Relaxed structures: amorphous SiO2/HfO2 with an oxide layer of 50% Na and 50% W

Each slab has the added oxide between SiO2 below and HfO2 above. Learned potentials melted, quenched and relaxed it. DFT then relaxed only its middle, for up to 12 steps.

A slab (Hf24Na4O110Si24W4), relaxed in r2SCAN:
166
Lattice="10.5 0 0 0 10.5 0 0 0 29" pbc="T T F"
O 3.287 2.171 5.137
O 3.533 9.895 5.081
O 1.272 0.677 5.17
O 3.229 7.18 5.43
O 9.991 2.781 5.524
O 2.45 4.68 5.647
Si 2.821 0.724 5.684
O 5.011 3.895 5.824
O 9.232 0.253 5.873
Si 0.002 1.269 5.931
O 7.404 2.807 5.98
Si 3.462 3.5 6.043
Si 3.416 8.642 6.111
Si 2.376 6.126 6.342
Si 8.826 3.444 6.452
O 0.836 6.633 6.504
O 8.62 5.064 6.55
Si 6.089 3.212 6.828
O 1.993 8.897 6.907
O 4.726 8.61 7.044
O 7.237 9.408 6.998
O 6.768 6.92 7.244
Si 8.752 9.887 7.172
O 3.221 0.674 7.29
O 9.786 8.64 7.345
Si 0.744 7.982 7.434
O 0.48 1.343 7.49
O 5.498 1.942 7.65
O 3.233 3.182 7.643
Si 7.53 5.58 7.666
Si 6.188 8.374 7.662
O 6.457 4.384 7.879
O 3.021 6.167 7.856
O 9.069 2.975 7.994
Si 3.953 1.817 8.192
O 8.807 0.345 8.492
Si 9.789 1.639 8.551
O 1.117 7.565 8.967
O 8.286 5.859 9.065
O 6.2 8.712 9.239
Si 2.288 6.479 9.323
O 3.749 1.583 9.752
O 0.093 1.794 9.923
O 1.513 5.291 10.159
O 3.445 7.037 10.297
Si 8.168 6.02 10.666
Si 6.552 8.673 10.817
O 4.748 3.717 10.987
Si 4.349 2.165 11.129
O 7.525 7.431 11.065
O 8.414 1.936 11.157
O 7.214 4.841 11.258
O 9.663 6.005 11.256
O 5.725 1.391 11.415
Si 10.005 2.182 11.361
O 7.369 9.959 11.412
Si 0.527 5.184 11.463
O 5.136 8.528 11.585
O 0.04 3.651 11.712
Si 4.153 7.253 11.75
Si 7.241 1.025 11.819
Si 5.776 4.558 11.953
O 4.998 5.943 12.181
O 3.21 1.924 12.284
O 0.212 1.228 12.492
O 1.279 5.638 12.813
O 3.041 7.514 12.892
O 6.036 3.646 13.277
O 7.447 1.306 13.39
W 1.764 1.649 13.464
Si 2.241 6.463 13.842
O 9.426 7.904 13.773
O 6.353 7.654 14.001
Na 7.765 9.54 14.055
O 5.241 0.551 14.38
O 1.541 3.04 14.427
O 2.13 0.349 14.519
W 6.004 2.096 14.496
O 3.203 5.519 14.707
O 1.281 7.224 14.947
O 4.428 2.864 15.202
W 10.004 7.616 15.366
O 4.062 8.234 15.457
O 9.711 1.522 15.568
W 5.707 7.718 15.608
O 9.161 6.16 15.777
Na 9.451 3.753 15.941
O 6.932 2.26 15.982
O 9.446 9.324 15.983
Na 3.887 10.436 15.96
Hf 4.255 4.584 16.109
O 5.872 5.844 16.089
O 6.673 9.169 16.168
Si 9.559 0.363 16.587
O 2.976 4.494 17.628
O 0.269 0.241 17.691
O 8.314 0.511 17.742
O 0.269 7.552 17.686
Na 1.514 2.271 17.823
O 5.466 3.913 17.75
O 0.27 4.308 17.793
O 5.534 7.587 17.846
O 2.912 0.211 17.897
O 5.681 0.551 17.952
O 8.021 4.037 17.972
O 2.773 7.531 18.015
O 7.99 7.479 18.022
Hf 6.771 2.29 18.218
Hf 6.802 5.756 18.248
Hf 1.434 5.851 18.291
Hf 1.603 9.222 18.342
Hf 6.744 9.276 18.273
Hf 4.16 0.58 19.434
Hf 4.077 3.957 19.446
Hf 9.524 4.026 19.401
Hf 9.541 0.584 19.535
Hf 4.183 7.516 19.461
Hf 9.398 7.554 19.457
O 0.01 2.275 19.58
O 5.309 5.736 19.589
O 5.362 2.338 19.675
O 0.111 9.248 19.737
O 5.287 9.264 19.696
O 2.876 2.319 19.837
O 0.072 5.876 19.768
O 8.007 2.147 19.851
O 2.759 5.71 19.904
O 8.039 5.768 19.906
O 8.057 9.331 19.874
O 2.793 9.242 19.966
O 3.937 0.522 21.565
O 9.188 0.512 21.579
O 3.937 4.019 21.566
O 9.19 4.014 21.582
O 3.938 7.521 21.562
O 9.19 7.516 21.583
O 1.409 0.516 21.761
O 6.662 0.525 21.772
O 1.412 4.019 21.764
O 6.664 4.022 21.771
O 1.409 7.519 21.759
O 6.666 7.524 21.771
Hf 2.529 2.268 22.047
Hf 2.528 5.771 22.046
Hf 2.528 9.269 22.044
Hf 7.78 2.272 22.066
Hf 7.781 5.772 22.067
Hf 7.78 9.274 22.065
Hf 5.189 0.524 23.154
Hf 10.447 0.514 23.159
Hf 5.19 4.023 23.154
Hf 10.449 4.016 23.161
Hf 5.19 7.524 23.151
Hf 10.448 7.517 23.161
O 3.899 2.275 23.522
O 9.157 2.266 23.535
O 3.897 5.776 23.52
O 9.153 5.764 23.539
O 3.897 9.273 23.518
O 9.153 9.272 23.538
O 1.099 2.265 23.578
O 6.34 2.275 23.589
O 1.095 5.77 23.579
O 6.337 5.774 23.583
O 1.097 9.264 23.579
O 6.337 9.275 23.584

A slab (Hf24Na4O110Si24W4), relaxed in r2SCAN:
166
Lattice="10.5 0 0 0 10.5 0 0 0 29" pbc="T T F"
O 6.418 1.572 5.089
O 6.151 4.342 5.115
O 4.098 6.416 5.091
O 1.29 6.825 5.135
O 9.166 7.465 5.235
O 8.534 3.008 5.262
O 7.341 9.453 5.396
O 0.769 2.7 5.661
Si 6.956 3.012 5.659
O 10.021 4.987 5.724
Si 5.498 5.743 5.723
O 6.619 6.899 5.667
O 4.811 10.078 5.655
Si 6.309 0.128 5.849
Si 2.75 7.057 5.83
Si 10.364 6.546 5.865
Si 7.791 7.989 5.949
O 2.642 0.963 6.12
Si 9.867 3.431 6.07
O 2.774 8.665 6.061
Si 3.431 10.082 6.483
Si 2.055 2.389 6.618
O 3.116 3.634 6.638
O 5.06 5.32 7.229
O 2.64 6.227 7.223
O 6.863 2.955 7.292
O 6.517 0.387 7.434
O 10.346 6.828 7.476
O 9.66 3.035 7.645
Si 3.524 4.917 7.582
O 8.091 8.083 7.557
O 3.594 10.123 8.09
O 1.585 2.335 8.176
Si 6.589 1.735 8.319
Si 9.029 7.041 8.396
O 8.13 5.674 8.57
Si 0.059 2.262 8.755
O 5.199 2.097 9.071
O 10.315 0.689 9.247
O 3.423 4.744 9.175
O 7.725 1.521 9.414
Si 3.411 9.902 9.69
O 9.535 7.611 9.806
O 5.956 4.814 10.004
Si 7.3 5.688 9.993
O 1.839 9.763 9.972
O 10.343 3.105 10.101
O 6.858 7.253 10.21
O 4.124 8.572 10.271
Si 4.392 4.843 10.471
Si 0.549 10.494 10.546
Si 4.787 1.989 10.643
O 3.811 0.686 10.652
Si 7.479 0.997 10.927
O 7.216 9.892 10.905
O 4.154 3.382 11.197
O 8.274 5.14 11.183
O 4.101 6.147 11.391
Si 9.728 7.85 11.396
Si 6.967 8.359 11.4
O 6.132 1.685 11.496
O 10.376 9.331 11.462
O 0.82 1.241 11.61
Si 10.153 2.423 11.572
O 8.755 1.591 11.683
Si 4.122 7.787 11.754
O 10.383 6.49 12.031
O 8.32 7.978 12.209
Si 9.424 5.184 12.335
O 5.668 8.142 12.334
O 10.229 3.768 12.469
O 3.097 8.318 12.81
Na 2.691 0.073 12.987
O 4.621 1.219 13.793
O 8.714 5.322 13.772
O 9.632 1.44 13.943
O 7.108 0.866 15.077
Na 3.775 4.754 15.109
Na 5.791 7.982 15.091
O 1.829 0.301 15.234
O 2.382 2.993 15.169
W 5.33 1.217 15.357
W 8.895 1.5 15.474
O 8.07 3.309 15.5
Na 2.631 8.293 15.517
W 8.404 5.166 15.615
O 6.969 6.094 15.674
O 4.972 2.882 15.944
O 9.778 6.263 16.02
O 4.203 6.694 15.996
O 4.619 10.17 16.004
O 10.422 2.631 16.1
O 9.568 10.443 16.111
W 1.682 1.764 16.157
O 3.032 1.641 17.508
O 8.51 1.574 17.725
O 8.547 4.768 17.66
O 0.669 8.303 17.736
O 5.925 8.275 17.727
O 5.716 1.252 17.781
O 3.332 4.703 17.816
O 5.846 4.811 17.817
Hf 4.613 6.535 17.847
O 0.635 1.256 17.885
O 0.57 4.781 17.923
O 8.676 8.285 17.907
O 3.357 8.417 17.865
Hf 4.731 3.16 18.101
Hf 10.004 6.598 18.104
Hf 4.789 9.883 18.123
Hf 9.95 9.919 18.125
Hf 9.966 3.1 18.257
Hf 7.263 1.315 19.32
Hf 7.24 4.852 19.341
Hf 7.275 8.231 19.343
Hf 2.061 1.294 19.433
Hf 2.062 4.829 19.355
Hf 2.052 8.285 19.352
O 6.186 3.049 19.565
O 0.926 6.59 19.584
O 6.183 6.562 19.574
O 0.95 10.029 19.6
O 6.231 10.018 19.573
O 0.939 3.018 19.661
O 3.43 6.551 19.73
O 3.513 10.225 19.735
O 8.744 10.182 19.746
O 3.488 2.974 19.779
O 8.703 3.121 19.816
O 8.728 6.472 19.751
O 2.335 1.323 21.46
O 7.585 1.322 21.463
O 2.335 4.825 21.46
O 7.585 4.823 21.462
O 2.336 8.322 21.459
O 7.586 8.321 21.462
O 4.864 1.322 21.658
O 10.113 1.32 21.662
O 4.864 4.821 21.657
O 10.113 4.819 21.66
O 4.864 8.322 21.656
O 10.114 8.32 21.659
Hf 3.752 3.072 21.943
Hf 9.001 3.069 21.948
Hf 3.751 6.572 21.942
Hf 9.001 6.569 21.947
Hf 3.753 10.073 21.944
Hf 9.003 10.068 21.947
Hf 1.089 1.319 23.047
Hf 6.338 1.32 23.047
Hf 1.089 4.819 23.047
Hf 6.338 4.821 23.047
Hf 1.09 8.318 23.046
Hf 6.337 8.321 23.046
O 2.384 3.071 23.415
O 7.634 3.072 23.421
O 2.385 6.572 23.418
O 7.634 6.572 23.422
O 2.386 10.071 23.416
O 7.635 10.07 23.42
O 5.193 3.072 23.471
O 10.444 3.069 23.475
O 5.194 6.572 23.469
O 10.445 6.569 23.472
O 5.193 10.072 23.469
O 10.444 10.068 23.472

A slab (Hf24Na4O110Si24W4), relaxed in r2SCAN:
166
Lattice="10.5 0 0 0 10.5 0 0 0 29" pbc="T T F"
O 5.259 4.156 5.133
O 2.559 4.74 5.064
O 4.433 6.752 5.077
O 10.474 4.151 5.4
Si 4.066 5.213 5.511
O 2.59 8.597 5.51
O 5.955 1.586 5.618
O 5.133 9.379 5.573
O 7.864 3.404 5.811
O 10.284 9.016 5.788
Si 4.122 8.143 5.916
Si 6.244 3.152 5.997
Si 1.242 4.993 6.015
O 0.971 6.608 6.046
O 7.634 10.082 6.074
Si 6.064 0.06 6.231
Si 1.165 8.214 6.218
Si 9.262 3.897 6.475
Si 8.955 9.348 6.714
O 3.843 5.244 7.11
O 9.126 5.378 7.117
O 8.441 7.936 7.288
O 5.896 3.523 7.543
O 4.256 7.725 7.515
O 1.379 4.453 7.567
O 5.434 0.229 7.731
O 9.848 2.943 7.69
O 1.408 8.662 7.751
O 6.817 6.023 7.891
O 9.446 10.3 7.928
Si 8.358 6.497 7.967
Si 3.867 6.323 8.304
Si 6.134 4.733 8.605
Si 0.545 3.571 8.664
O 2.558 6.716 9.148
Si 1.645 8.065 9.248
Si 5.663 0.303 9.338
O 8.282 1.429 9.303
O 4.821 5.413 9.312
Si 9.442 0.323 9.422
O 1.828 2.878 9.442
O 8.643 6.644 9.519
O 0.376 0.961 9.635
O 7.098 4.002 9.664
O 4.177 0.236 9.857
O 10.165 4.179 9.937
O 6.54 9.551 9.901
O 6.038 1.734 10.104
O 0.343 7.639 10.1
Si 7.478 2.505 10.196
O 2.117 9.277 10.167
Na 4.01 2.83 10.262
Si 1.311 1.811 10.606
O 9.344 9.752 10.641
Si 8.138 6.563 11.04
O 4.354 8.567 11.021
Si 3.306 9.967 11.003
O 6.607 7.132 11.134
Si 5.957 8.63 11.143
O 2.543 1.055 11.24
Si 10.158 8.504 11.297
O 8.379 2.696 11.502
Si 9.598 3.866 11.551
O 0.444 2.629 11.695
O 8.448 5.148 11.654
O 9.017 7.581 11.976
O 0.689 8.754 12.525
O 6.236 9.352 12.564
O 5.051 4.408 12.777
O 3.142 9.787 12.768
O 10.085 4.2 13.115
O 0.855 0.737 13.25
O 4.942 1.538 13.166
Si 1.56 9.838 13.345
O 2.558 3.237 13.442
Na 4.89 6.54 13.648
W 4.329 3.147 13.745
Hf 0.657 2.647 13.89
Na 9.084 5.976 13.989
Hf 5.146 10.146 13.988
O 9.213 1.807 14.492
O 6.86 0.22 15.018
O 6.748 5.726 15.027
O 2.995 5.982 15.035
O 4.771 8.475 14.975
O 1.696 9.527 14.966
O 4.692 3.328 15.439
O 0.871 4.313 15.471
O 3.817 0.32 15.632
W 8.502 0.654 15.601
O 1.422 1.714 15.643
O 9.536 9.703 15.726
Si 2.203 0.369 15.837
O 0.298 6.965 15.948
W 1.669 5.739 16.119
W 6.703 5.887 16.758
Hf 4.221 8.811 16.839
O 8.375 1.594 17.118
O 5.809 7.391 17.137
O 2.383 7.597 17.202
O 8.39 5.631 17.323
Hf 0.335 8.655 17.26
O 2.042 10.198 17.348
Na 4.587 2.02 17.356
O 5.798 4.589 17.603
O 5.428 10.159 17.643
O 2.176 5.173 17.882
O 9.609 10.093 18.213
O 9.707 7.473 18.499
O 2.096 2.143 18.753
O 9.934 3.541 18.9
O 4.068 8.39 19.047
Hf 9.049 1.721 19.075
Hf 9.363 5.396 19.198
Hf 2.458 7.109 19.212
O 1.237 8.777 19.278
Hf 2.107 0.252 19.391
O 7.374 2.81 19.455
O 4.271 3.269 19.493
Hf 2.449 3.906 19.521
O 7.166 8.32 19.547
Hf 5.652 9.607 19.522
Hf 6.036 4.134 19.622
Hf 8.944 9.017 19.715
O 7.689 0.32 19.978
O 4.016 0.434 20.044
O 7.524 5.605 19.997
O 3.758 5.786 20.024
O 0.744 5.856 19.994
O 0.28 0.832 20.093
O 2.246 4.528 21.647
O 5.748 4.529 21.648
O 9.249 4.528 21.646
O 2.248 9.777 21.649
O 5.746 9.778 21.649
O 9.249 9.778 21.649
O 2.248 1.803 21.841
O 5.748 1.804 21.843
O 9.245 1.804 21.841
O 2.247 7.055 21.839
O 5.747 7.055 21.842
O 9.247 7.054 21.841
Hf 0.496 0.689 22.131
Hf 3.997 0.688 22.132
Hf 7.496 0.689 22.132
Hf 0.496 5.939 22.129
Hf 3.997 5.94 22.13
Hf 7.497 5.94 22.13
Hf 2.248 3.274 23.23
Hf 5.748 3.275 23.23
Hf 9.247 3.275 23.23
Hf 2.247 8.524 23.231
Hf 5.748 8.525 23.232
Hf 9.248 8.524 23.232
O 0.496 4.569 23.604
O 3.996 4.569 23.604
O 7.499 4.568 23.603
O 0.498 9.819 23.606
O 3.997 9.818 23.607
O 7.497 9.817 23.606
O 0.496 2.127 23.653
O 3.997 2.128 23.656
O 7.497 2.127 23.659
O 0.498 7.376 23.655
O 3.996 7.377 23.656
O 7.498 7.376 23.657

A slab (Hf24Na4O110Si24W4), relaxed in r2SCAN:
166
Lattice="10.5 0 0 0 10.5 0 0 0 29" pbc="T T F"
O 8.712 0.802 5.037
O 3.571 0.845 5.204
O 0.924 1.578 5.151
O 3.072 6.178 5.192
O 9.361 3.34 5.279
O 2.744 3.464 5.292
O 6.132 10.405 5.435
O 8.337 8.736 5.478
Si 9.87 1.815 5.616
O 0.664 5.128 5.6
Si 2.43 1.911 5.721
O 8.807 6.131 5.688
O 4.128 8.732 5.662
Si 2.249 4.91 5.841
Si 7.721 10.218 5.78
Si 9.651 4.77 6.022
Si 4.583 10.281 5.962
Si 3.612 7.319 6.249
Si 8.448 7.494 6.519
O 4.711 6.505 7.127
O 9.931 1.533 7.22
O 7.008 7.413 7.212
O 2.51 1.845 7.348
O 2.352 7.602 7.258
O 7.852 10.403 7.393
O 2.392 4.998 7.466
O 4.439 0.126 7.565
O 9.295 4.494 7.595
O 9.434 7.773 7.796
O 7.606 2.42 7.889
O 6.715 4.896 7.977
Si 6.062 6.389 7.987
Si 8.604 1.15 8.074
Si 7.96 3.932 8.347
Si 2.115 6.365 8.297
Si 3.667 1.329 8.366
O 4.771 2.489 8.742
O 0.695 6.457 9.022
Na 0.689 10.196 9.207
Si 9.7 7.103 9.255
O 3.168 6.318 9.506
O 9.093 0.871 9.582
O 5.803 6.673 9.552
O 2.83 0.893 9.718
O 8.601 6.202 9.85
O 8.312 3.679 9.902
O 9.921 8.499 10.142
Si 5.478 2.586 10.264
O 6.691 1.491 10.385
O 5.707 4.157 10.636
Si 8.149 1.019 10.948
Si 5.755 5.799 10.908
O 0.167 3.644 11.116
Si 2.916 6.427 11.088
Si 3.035 1.24 11.343
Si 9.074 3.684 11.314
O 2.232 7.869 11.345
O 4.498 1.935 11.409
O 8.301 10.055 11.621
O 2.143 5.147 11.668
O 4.399 6.264 11.717
Si 9.46 8.892 11.651
O 8.672 2.199 11.915
O 2.121 2.388 11.997
O 6.794 6.306 12.008
O 2.813 10.339 12.091
Si 1.375 3.824 12.153
O 0.336 9.587 12.197
O 8.855 4.835 12.389
Si 1.855 9.043 12.422
O 9.084 7.589 12.519
Si 8.192 6.247 12.817
O 1.095 4.099 13.752
O 2.017 8.381 13.841
O 6.737 8.81 13.817
Na 5.008 2.413 13.922
O 6.287 4.18 13.932
Na 5.277 6.369 13.899
O 4.82 0.32 14.393
O 7.914 6.182 14.401
O 3.229 5.742 14.967
W 5.627 9.406 15.005
O 3.253 3.144 15.121
O 8.836 3.758 15.348
W 2.109 4.397 15.318
O 4.443 8.053 15.327
W 7.256 4.429 15.396
Hf 2.435 7.728 15.67
Na 9.013 7.745 15.715
O 9.824 9.906 15.844
O 0.756 1.921 15.922
O 0.964 6.284 15.932
O 2.012 9.703 16.147
O 6.385 3.082 16.411
W 0.628 0.286 16.592
O 6.516 9.757 16.552
O 6.802 5.784 16.658
O 1.792 4.161 17.174
O 2.512 7.477 17.692
O 9.809 1.055 17.975
Hf 0.85 6.167 17.998
O 10.03 7.63 17.952
O 4.541 0.886 18.115
O 4.568 4.443 18.133
O 1.708 0.911 18.186
O 10.018 4.495 18.181
Hf 0.619 2.704 18.282
Hf 5.724 2.651 18.251
O 5.174 7.891 18.359
Hf 5.996 5.973 18.469
Hf 5.95 9.867 18.519
O 7.002 1.223 18.947
O 7.002 4.049 19.036
O 7.732 9.37 19.263
O 7.674 6.441 19.46
Hf 3.168 0.771 19.647
O 2.197 5.989 19.602
Hf 3.418 7.822 19.557
Hf 8.81 0.704 19.665
O 2.056 2.837 19.683
Hf 8.762 4.612 19.732
Hf 9.098 7.933 19.664
Hf 3.397 4.372 19.774
O 2.384 9.459 19.762
O 9.749 2.644 20.039
O 4.656 2.647 20.14
O 4.743 6.063 20.193
O 10.102 6.161 20.201
O 4.814 9.737 20.186
O 10.04 9.681 20.228
O 3.565 0.898 21.827
O 8.817 0.892 21.826
O 3.566 4.385 21.818
O 8.82 4.404 21.817
O 3.571 7.875 21.824
O 8.823 7.903 21.816
O 0.844 0.894 22.032
O 6.089 0.895 22.021
O 0.842 4.397 22.019
O 6.095 4.394 22.005
O 0.85 7.897 22.016
O 6.096 7.891 22.007
Hf 4.974 2.646 22.308
Hf 10.231 2.647 22.31
Hf 4.975 6.141 22.302
Hf 10.23 6.149 22.303
Hf 4.982 9.64 22.305
Hf 10.23 9.644 22.315
Hf 2.315 0.892 23.415
Hf 7.562 0.896 23.406
Hf 2.314 4.393 23.407
Hf 7.559 4.399 23.398
Hf 2.314 7.888 23.409
Hf 7.564 7.894 23.398
O 1.163 2.647 23.84
O 3.604 2.646 23.784
O 6.412 2.652 23.831
O 8.85 2.653 23.772
O 1.161 6.147 23.836
O 3.604 6.132 23.778
O 6.409 6.145 23.827
O 8.851 6.153 23.769
O 1.166 9.639 23.845
O 3.606 9.636 23.772
O 6.415 9.642 23.829
O 8.854 9.645 23.781

A slab (Hf24Na4O110Si24W4), relaxed in r2SCAN:
166
Lattice="10.5 0 0 0 10.5 0 0 0 30" pbc="T T F"
O 4.519 5.859 5.448
O 4.384 8.617 5.55
O 6.736 7.377 5.587
O 4.951 3.143 5.782
O 8.844 5.83 5.925
O 5.227 0.574 5.984
Si 5.155 7.275 5.971
O 8.979 3.137 6.124
O 2.621 10.382 6.237
O 0.638 4.596 6.381
Si 4.517 4.554 6.439
Si 8.043 7.101 6.522
Si 4.161 9.939 6.456
O 8.569 0.456 6.63
Si 9.541 4.578 6.641
O 9.036 8.365 6.584
O 1.422 2.11 6.692
Si 5.426 1.963 6.799
Si 8.461 1.982 7.146
O 3.075 4.313 7.132
Si 1.624 3.633 7.246
Si 1.598 0.597 7.272
O 6.899 2.22 7.365
Si 9.264 9.726 7.42
O 5.689 4.797 7.546
O 0.322 10.137 7.465
O 5.017 7.252 7.597
O 7.51 6.721 8.019
O 4.37 9.854 8.095
O 4.508 1.939 8.153
O 9.303 4.631 8.274
Si 6.006 6.187 8.318
O 9.339 2.092 8.527
O 2.257 0.732 8.751
O 1.1 3.578 8.799
Si 3.866 0.668 8.937
O 8.564 9.489 8.887
Si 10.008 3.449 9.159
O 5.724 5.809 9.844
Na 6.351 2.491 10.007
O 4.219 0.989 10.46
Si 8.217 9.608 10.45
O 7.111 0.327 10.653
O 9.722 3.511 10.721
O 4.737 8.069 10.731
O 7.423 8.245 10.872
Si 4.787 6.438 11.028
O 3.5 5.468 11.097
O 9.437 9.842 11.45
Si 6.056 8.236 11.764
Si 4.083 1.496 12.028
O 1.301 4.163 12.123
O 3.6 3.039 12.168
Si 10.441 3.243 12.197
Si 6.83 0.487 12.31
Si 2.871 4.5 12.29
O 5.773 6.704 12.341
O 5.655 1.589 12.444
O 0.182 1.659 12.356
O 6.154 9.53 12.725
Si 9.897 0.264 12.835
O 3.227 0.393 12.774
O 0.828 9.7 12.838
O 8.22 0.925 12.902
O 3.069 8.237 13.232
O 9.477 3.801 13.328
Si 2.316 9.699 13.436
O 3.207 5.428 13.571
Na 10.272 7.522 13.568
O 6.829 3.591 14.31
Si 3.09 6.939 14.272
O 9.766 0.128 14.497
O 8.685 5.959 14.466
W 8.387 4.014 14.893
O 1.623 7.001 14.926
O 2.259 10.045 15.013
O 8.688 8.376 15.091
O 4.397 7.03 15.25
O 1.293 2.021 15.785
Si 9.15 9.81 15.766
O 8.941 2.642 15.875
W 8.285 6.794 16.131
Na 4.926 4.472 16.151
O 0.061 4.69 16.248
O 7.671 4.988 16.444
W 1.464 0.425 16.477
O 0.059 9.537 16.612
O 5.381 9.483 16.73
O 8.014 10.366 16.742
Hf 1.273 6.172 16.759
O 2.827 5.034 16.873
O 6.795 7.414 16.863
W 4.656 7.85 17.014
O 2.938 8.172 17.129
O 9.651 6.947 17.208
Hf 10.425 3.095 17.422
O 2.903 0.504 17.491
O 0.281 1.086 17.881
O 4.771 6.348 18.156
Hf 6.847 9.983 18.44
O 8.956 3.373 18.665
O 1.496 3.523 18.732
O 4.748 3.644 18.747
Na 6.899 4.646 18.738
O 1.573 6.384 18.704
Hf 3.17 4.958 18.939
O 5.067 8.684 18.905
O 8.448 8.729 18.887
O 1.468 9.263 19.161
Hf 10.024 10.097 19.241
O 5.339 0.728 19.259
Hf 3.456 10.084 19.326
O 8.145 0.724 19.401
O 3.037 1.217 20.323
Hf 4.883 2.443 20.301
O 6.838 6.308 20.265
O 10.429 1.164 20.444
Hf 8.666 2.434 20.417
Hf 1.418 7.529 20.384
Hf 1.427 2.54 20.521
O 3.354 6.381 20.451
O 10.184 6.536 20.482
Hf 5.171 7.386 20.508
Hf 8.464 7.481 20.521
O 6.758 3.167 20.771
O 3.202 3.709 20.865
O 6.706 8.84 20.939
O 3.36 8.902 20.926
O 10.145 8.992 20.933
O 10.258 3.622 21.021
O 1.504 2.463 22.588
O 4.997 2.461 22.589
O 8.491 2.461 22.59
O 1.501 7.72 22.563
O 4.994 7.715 22.567
O 8.493 7.716 22.564
O 1.501 4.99 22.773
O 4.996 4.988 22.783
O 8.497 4.987 22.778
O 1.503 10.247 22.761
O 5.006 10.245 22.764
O 8.501 10.245 22.762
Hf 3.253 9.127 23.043
Hf 6.751 9.127 23.045
Hf 10.252 9.13 23.041
Hf 3.248 3.872 23.075
Hf 6.746 3.874 23.076
Hf 10.249 3.875 23.07
Hf 1.504 1.206 24.165
Hf 5.004 1.206 24.168
Hf 8.501 1.205 24.167
Hf 1.5 6.468 24.152
Hf 4.997 6.468 24.159
Hf 8.498 6.468 24.154
O 3.25 2.5 24.549
O 10.251 2.501 24.54
O 3.246 7.76 24.52
O 6.746 7.76 24.522
O 10.248 7.76 24.513
O 3.254 0.056 24.579
O 6.755 0.057 24.584
O 10.253 0.057 24.579
O 6.746 2.502 24.55
O 3.245 5.318 24.595
O 6.749 5.32 24.593
O 10.251 5.32 24.588
